Relaxed structures: P4/nmm NdOBr(001) on I-42d MgGeAs2(001)

2 cells of NdOBr(001) on 1 of MgGeAs2(001), with [1-10] along [100]; the film is strained by +3.9% and +3.9% in the plane and −6.9% along its normal. The learned potential PET-MAD placed the film on the substrate, for up to three pairs of terminations. DFT then relaxed up to 6 Å on each side of the interface, with the rest of the substrate held and the rest of the film rigid, and the same atoms of each slab alone.

The interface (16 As, 12 Br, 8 Ge, 8 Mg, 12 Nd and 12 O atoms), relaxed in r2SCAN+rVV10:
68
Lattice="5.9442 0 0 0 5.9442 0 0 0 57.6" pbc="T T F"
As 3.683 4.065 7.235
Mg 5.734 3.307 8.579
Ge 3.319 5.505 8.945
As 4.549 1.358 10.019
As 1.437 4.604 10.128
Ge 0.002 0.025 11.53
Mg 2.975 2.927 11.456
As 1.339 1.486 12.885
As 4.605 4.458 12.885
Mg 2.972 0 14.269
Ge 0 2.972 14.269
As 4.458 1.633 15.653
As 1.486 4.311 15.653
Mg 0 0 17.037
Ge 2.972 2.972 17.037
As 1.633 1.486 18.42
As 4.311 4.458 18.42
Ge 2.972 0 19.804
Mg 0 2.972 19.804
As 4.458 1.339 21.188
As 1.486 4.605 21.188
Ge 0 0 22.572
Mg 2.972 2.972 22.572
As 4.588 4.46 23.934
As 1.419 1.411 23.999
Ge 5.905 2.916 25.253
Mg 3.016 5.84 25.523
As 4.333 1.799 26.699
As 1.157 4.371 26.885
Ge 3.599 3.843 27.847
Mg 0.374 0.709 28.008
As 1.553 2.908 28.79
Br 1.058 0.047 30.661
Br 4.325 2.854 30.88
Nd 1.243 2.952 32.221
Nd 4.248 5.933 32.323
O 2.726 4.451 33.34
O 2.723 1.451 33.368
O 5.723 1.451 33.42
O 5.723 4.447 33.388
Nd 4.218 2.953 34.457
Nd 1.262 5.921 34.512
Br 1.253 2.95 35.933
Br 4.225 5.922 35.933
Br 4.225 2.95 37.857
Br 1.253 5.922 37.857
Nd 1.252 2.95 39.293
Nd 4.224 5.922 39.293
O 2.738 1.465 40.386
O 5.708 1.464 40.384
O 2.736 4.436 40.384
O 5.71 4.437 40.386
Nd 4.225 2.952 41.477
Nd 1.253 5.925 41.477
Br 1.253 2.95 42.913
Br 4.225 5.922 42.913
Br 4.225 2.95 44.838
Br 1.253 5.922 44.838
Nd 1.253 2.953 46.312
Nd 4.225 5.925 46.312
O 2.743 1.465 47.484
O 5.715 1.468 47.482
O 2.743 4.44 47.482
O 5.715 4.437 47.484
Nd 4.229 2.956 48.648
Nd 1.257 5.928 48.648
Br 1.255 2.949 50.221
Br 4.227 5.921 50.221

The strained slab of P4/nmm NdOBr(001) alone (12 Br, 12 Nd and 12 O atoms), relaxed in r2SCAN+rVV10:
36
Lattice="5.9442 0 0 0 5.9442 0 0 0 33.6" pbc="T T F"
Br 4.22 2.94 7.116
Br 1.248 5.912 7.116
Nd 1.248 2.943 8.685
Nd 4.22 5.915 8.685
O 2.734 1.456 9.784
O 5.706 1.456 9.784
O 2.734 4.428 9.784
O 5.706 4.428 9.784
Nd 4.22 2.942 10.892
Nd 1.248 5.914 10.892
Br 1.248 2.941 12.347
Br 4.22 5.913 12.347
Br 4.221 2.941 14.272
Br 1.248 5.913 14.272
Nd 1.248 2.942 15.708
Nd 4.22 5.914 15.708
O 2.733 1.456 16.8
O 5.704 1.456 16.799
O 2.732 4.428 16.799
O 5.705 4.428 16.8
Nd 4.22 2.944 17.892
Nd 1.248 5.916 17.892
Br 1.248 2.941 19.328
Br 4.22 5.913 19.328
Br 4.221 2.941 21.252
Br 1.248 5.913 21.252
Nd 1.249 2.945 22.726
Nd 4.221 5.917 22.726
O 2.739 1.457 23.899
O 5.71 1.459 23.897
O 2.738 4.431 23.897
O 5.711 4.429 23.899
Nd 4.225 2.947 25.062
Nd 1.253 5.92 25.062
Br 1.25 2.941 26.635
Br 4.222 5.913 26.635
